Relaxed structures from a DFT study of HCl adsorbed on Si-terminated CoSi2(111) precovered with 8.1 Cl per nm²

They can include metastable forms and reference structures, such as a clean host or a free molecule. Learned potentials proposed many of the starting structures, and made any amorphous part.

A slab (Cl10Co36HSi72), relaxed in rev-vdW-DF2 with the first 54 atoms held:
119
Lattice="11.3475 0 0 -5.6737 9.8272 0 0 0 30" pbc="T T F"
Si 0 2.184 6
Si 3.783 2.184 6
Si 7.565 2.184 6
Si -1.891 5.46 6
Si 1.891 5.46 6
Si 5.674 5.46 6
Si -3.782 8.735 6
Si 0 8.735 6
Si 3.783 8.735 6
Co 1.891 1.092 6.772
Co 5.674 1.092 6.772
Co 9.456 1.092 6.772
Co 0 4.368 6.772
Co 3.783 4.368 6.772
Co 7.565 4.368 6.772
Co -1.891 7.643 6.772
Co 1.891 7.643 6.772
Co 5.674 7.643 6.772
Si 0 0 7.544
Si 3.783 0 7.544
Si 7.565 0 7.544
Si -1.891 3.276 7.544
Si 1.891 3.276 7.544
Si 5.674 3.276 7.544
Si -3.783 6.552 7.544
Si 0 6.552 7.544
Si 3.783 6.552 7.544
Si 1.891 1.092 9.088
Si 5.674 1.092 9.088
Si 9.456 1.092 9.088
Si 0 4.368 9.088
Si 3.783 4.368 9.088
Si 7.565 4.368 9.088
Si -1.891 7.643 9.088
Si 1.891 7.643 9.088
Si 5.674 7.643 9.088
Co 0 0 9.861
Co 3.783 0 9.861
Co 7.565 0 9.861
Co -1.891 3.276 9.861
Co 1.891 3.276 9.861
Co 5.674 3.276 9.861
Co -3.783 6.552 9.861
Co 0 6.552 9.861
Co 3.783 6.552 9.861
Si 0 2.184 10.633
Si 3.783 2.184 10.633
Si 7.565 2.184 10.633
Si -1.891 5.46 10.633
Si 1.891 5.46 10.633
Si 5.674 5.46 10.633
Si -3.782 8.735 10.633
Si 0 8.735 10.633
Si 3.783 8.735 10.633
Si -1.868 3.263 12.14
Si 1.914 3.263 12.14
Si 5.697 3.262 12.14
Si -3.759 6.538 12.14
Si 0.023 6.538 12.14
Si 3.805 6.538 12.14
Si -5.651 9.814 12.14
Si -1.868 9.813 12.14
Si 1.914 9.813 12.14
Co 0.026 2.169 13.017
Co 3.809 2.169 13.016
Co 7.591 2.168 13.016
Co -1.865 5.444 13.017
Co 1.917 5.444 13.017
Co 5.7 5.444 13.017
Co -3.756 8.72 13.017
Co 0.026 8.72 13.017
Co 3.808 8.72 13.017
Si 1.9 1.087 13.54
Si 5.683 1.087 13.54
Si 9.465 1.087 13.54
Si 0.009 4.363 13.542
Si 3.791 4.362 13.541
Si 7.574 4.362 13.54
Si -1.883 7.638 13.541
Si 1.9 7.638 13.542
Si 5.682 7.638 13.541
Si -0.715 2.597 15.295
Si 3.068 2.597 15.295
Si 6.85 2.596 15.294
Si -2.606 5.872 15.295
Si 1.176 5.872 15.297
Si 4.959 5.872 15.295
Si -4.498 9.149 15.294
Si -0.715 9.147 15.295
Si 3.067 9.147 15.295
Co 1.157 1.516 15.617
Co 4.94 1.516 15.616
Co 8.722 1.516 15.616
Co -0.734 4.792 15.619
Co 3.048 4.792 15.619
Co 6.831 4.791 15.617
Co -2.626 8.067 15.619
Co 1.157 8.067 15.619
Co 4.94 8.067 15.618
Si 3.035 0.433 16.629
Si 6.815 0.433 16.635
Si 10.598 0.433 16.63
Si 1.142 3.707 16.637
Si 4.925 3.708 16.635
Si 8.706 3.708 16.635
Si -0.75 6.984 16.637
Si 3.034 6.984 16.637
Si 6.816 6.983 16.628
Cl 3.11 0.41 18.693
Cl 6.876 0.398 18.694
Cl 10.645 0.408 18.693
Cl 1.203 3.668 18.696
Cl 4.985 3.672 18.694
Cl 8.768 3.672 18.694
Cl 6.875 6.92 18.696
Cl -0.693 6.952 18.696
Cl 3.098 6.952 18.696
H -4.414 8.976 20.49
Cl -4.477 9.194 21.764

A slab (Cl10Co36HSi72), relaxed in rev-vdW-DF2 with the first 54 atoms held:
119
Lattice="11.3475 0 0 -5.6737 9.8272 0 0 0 30" pbc="T T F"
Si 0 2.184 6
Si 3.783 2.184 6
Si 7.565 2.184 6
Si -1.891 5.46 6
Si 1.891 5.46 6
Si 5.674 5.46 6
Si -3.782 8.735 6
Si 0 8.735 6
Si 3.783 8.735 6
Co 1.891 1.092 6.772
Co 5.674 1.092 6.772
Co 9.456 1.092 6.772
Co 0 4.368 6.772
Co 3.783 4.368 6.772
Co 7.565 4.368 6.772
Co -1.891 7.643 6.772
Co 1.891 7.643 6.772
Co 5.674 7.643 6.772
Si 0 0 7.544
Si 3.783 0 7.544
Si 7.565 0 7.544
Si -1.891 3.276 7.544
Si 1.891 3.276 7.544
Si 5.674 3.276 7.544
Si -3.783 6.552 7.544
Si 0 6.552 7.544
Si 3.783 6.552 7.544
Si 1.891 1.092 9.088
Si 5.674 1.092 9.088
Si 9.456 1.092 9.088
Si 0 4.368 9.088
Si 3.783 4.368 9.088
Si 7.565 4.368 9.088
Si -1.891 7.643 9.088
Si 1.891 7.643 9.088
Si 5.674 7.643 9.088
Co 0 0 9.861
Co 3.783 0 9.861
Co 7.565 0 9.861
Co -1.891 3.276 9.861
Co 1.891 3.276 9.861
Co 5.674 3.276 9.861
Co -3.783 6.552 9.861
Co 0 6.552 9.861
Co 3.783 6.552 9.861
Si 0 2.184 10.633
Si 3.783 2.184 10.633
Si 7.565 2.184 10.633
Si -1.891 5.46 10.633
Si 1.891 5.46 10.633
Si 5.674 5.46 10.633
Si -3.782 8.735 10.633
Si 0 8.735 10.633
Si 3.783 8.735 10.633
Si -1.868 3.262 12.14
Si 1.915 3.262 12.14
Si 5.697 3.262 12.14
Si -3.759 6.538 12.14
Si 0.023 6.538 12.14
Si 3.806 6.538 12.14
Si -5.65 9.814 12.14
Si -1.868 9.814 12.14
Si 1.914 9.814 12.14
Co 0.026 2.169 13.016
Co 3.809 2.169 13.017
Co 7.591 2.169 13.017
Co -1.865 5.444 13.017
Co 1.917 5.444 13.017
Co 5.7 5.444 13.016
Co -3.756 8.72 13.017
Co 0.026 8.72 13.017
Co 3.809 8.72 13.017
Si 1.9 1.087 13.54
Si 5.682 1.087 13.541
Si 9.465 1.087 13.54
Si 0.009 4.363 13.54
Si 3.791 4.363 13.54
Si 7.574 4.362 13.54
Si -1.883 7.638 13.541
Si 1.9 7.638 13.541
Si 5.682 7.638 13.54
Si -0.715 2.597 15.295
Si 3.067 2.597 15.295
Si 6.85 2.597 15.295
Si -2.607 5.873 15.295
Si 1.176 5.873 15.295
Si 4.959 5.872 15.294
Si -4.498 9.148 15.295
Si -0.715 9.148 15.296
Si 3.067 9.148 15.295
Co 1.157 1.516 15.617
Co 4.939 1.516 15.619
Co 8.721 1.516 15.617
Co -0.735 4.792 15.617
Co 3.048 4.792 15.617
Co 6.83 4.792 15.617
Co -2.626 8.068 15.619
Co 1.156 8.068 15.619
Co 4.939 8.067 15.617
Si 3.032 0.433 16.634
Si 6.816 0.433 16.634
Si 10.598 0.432 16.632
Si 1.142 3.709 16.632
Si 4.924 3.709 16.633
Si 8.706 3.708 16.633
Si -0.75 6.984 16.634
Si 3.033 6.984 16.633
Si 6.815 6.984 16.633
Cl 3.089 0.4 18.696
Cl 6.88 0.4 18.695
Cl 10.659 0.396 18.692
Cl 1.204 3.674 18.692
Cl 4.985 3.674 18.695
Cl 8.767 3.674 18.693
Cl -0.689 6.945 18.695
Cl 3.093 6.949 18.695
Cl 6.876 6.949 18.695
Cl -0.664 2.567 21.644
H -0.687 2.579 22.934

A slab (Cl10Co36HSi72), relaxed in rev-vdW-DF2 with the first 54 atoms held:
119
Lattice="11.3475 0 0 -5.6737 9.8272 0 0 0 30" pbc="T T F"
Si 0 2.184 6
Si 3.783 2.184 6
Si 7.565 2.184 6
Si -1.891 5.46 6
Si 1.891 5.46 6
Si 5.674 5.46 6
Si -3.782 8.735 6
Si 0 8.735 6
Si 3.783 8.735 6
Co 1.891 1.092 6.772
Co 5.674 1.092 6.772
Co 9.456 1.092 6.772
Co 0 4.368 6.772
Co 3.783 4.368 6.772
Co 7.565 4.368 6.772
Co -1.891 7.643 6.772
Co 1.891 7.643 6.772
Co 5.674 7.643 6.772
Si 0 0 7.544
Si 3.783 0 7.544
Si 7.565 0 7.544
Si -1.891 3.276 7.544
Si 1.891 3.276 7.544
Si 5.674 3.276 7.544
Si -3.783 6.552 7.544
Si 0 6.552 7.544
Si 3.783 6.552 7.544
Si 1.891 1.092 9.088
Si 5.674 1.092 9.088
Si 9.456 1.092 9.088
Si 0 4.368 9.088
Si 3.783 4.368 9.088
Si 7.565 4.368 9.088
Si -1.891 7.643 9.088
Si 1.891 7.643 9.088
Si 5.674 7.643 9.088
Co 0 0 9.861
Co 3.783 0 9.861
Co 7.565 0 9.861
Co -1.891 3.276 9.861
Co 1.891 3.276 9.861
Co 5.674 3.276 9.861
Co -3.783 6.552 9.861
Co 0 6.552 9.861
Co 3.783 6.552 9.861
Si 0 2.184 10.633
Si 3.783 2.184 10.633
Si 7.565 2.184 10.633
Si -1.891 5.46 10.633
Si 1.891 5.46 10.633
Si 5.674 5.46 10.633
Si -3.782 8.735 10.633
Si 0 8.735 10.633
Si 3.783 8.735 10.633
Si -1.868 3.262 12.14
Si 1.914 3.262 12.14
Si 5.697 3.262 12.14
Si -3.759 6.538 12.14
Si 0.023 6.538 12.14
Si 3.806 6.538 12.14
Si -5.65 9.814 12.14
Si -1.868 9.814 12.14
Si 1.914 9.814 12.14
Co 0.026 2.169 13.016
Co 3.809 2.169 13.017
Co 7.591 2.169 13.017
Co -1.865 5.445 13.017
Co 1.917 5.445 13.017
Co 5.7 5.444 13.016
Co -3.756 8.72 13.017
Co 0.026 8.72 13.017
Co 3.808 8.72 13.017
Si 1.9 1.087 13.54
Si 5.682 1.087 13.541
Si 9.465 1.087 13.54
Si 0.009 4.363 13.54
Si 3.791 4.363 13.54
Si 7.574 4.363 13.54
Si -1.883 7.638 13.541
Si 1.9 7.638 13.541
Si 5.682 7.638 13.54
Si -0.716 2.597 15.294
Si 3.067 2.597 15.295
Si 6.849 2.597 15.294
Si -2.607 5.873 15.294
Si 1.176 5.873 15.294
Si 4.958 5.873 15.294
Si -4.498 9.148 15.295
Si -0.716 9.149 15.296
Si 3.067 9.149 15.295
Co 1.156 1.516 15.617
Co 4.939 1.516 15.618
Co 8.721 1.516 15.617
Co -0.735 4.792 15.617
Co 3.047 4.792 15.617
Co 6.829 4.792 15.616
Co -2.626 8.068 15.618
Co 1.156 8.068 15.618
Co 4.938 8.068 15.617
Si 3.032 0.433 16.634
Si 6.815 0.433 16.634
Si 10.597 0.433 16.633
Si 1.141 3.709 16.632
Si 4.924 3.709 16.633
Si 8.706 3.709 16.631
Si -0.75 6.984 16.634
Si 3.033 6.984 16.634
Si 6.815 6.984 16.633
Cl 3.089 0.401 18.695
Cl 6.879 0.401 18.695
Cl 10.657 0.399 18.693
Cl 1.201 3.674 18.693
Cl 4.984 3.674 18.694
Cl 8.763 3.676 18.691
Cl -0.69 6.945 18.695
Cl 3.093 6.95 18.695
Cl 6.875 6.95 18.694
Cl -0.753 2.628 21.643
H -0.808 2.659 22.932
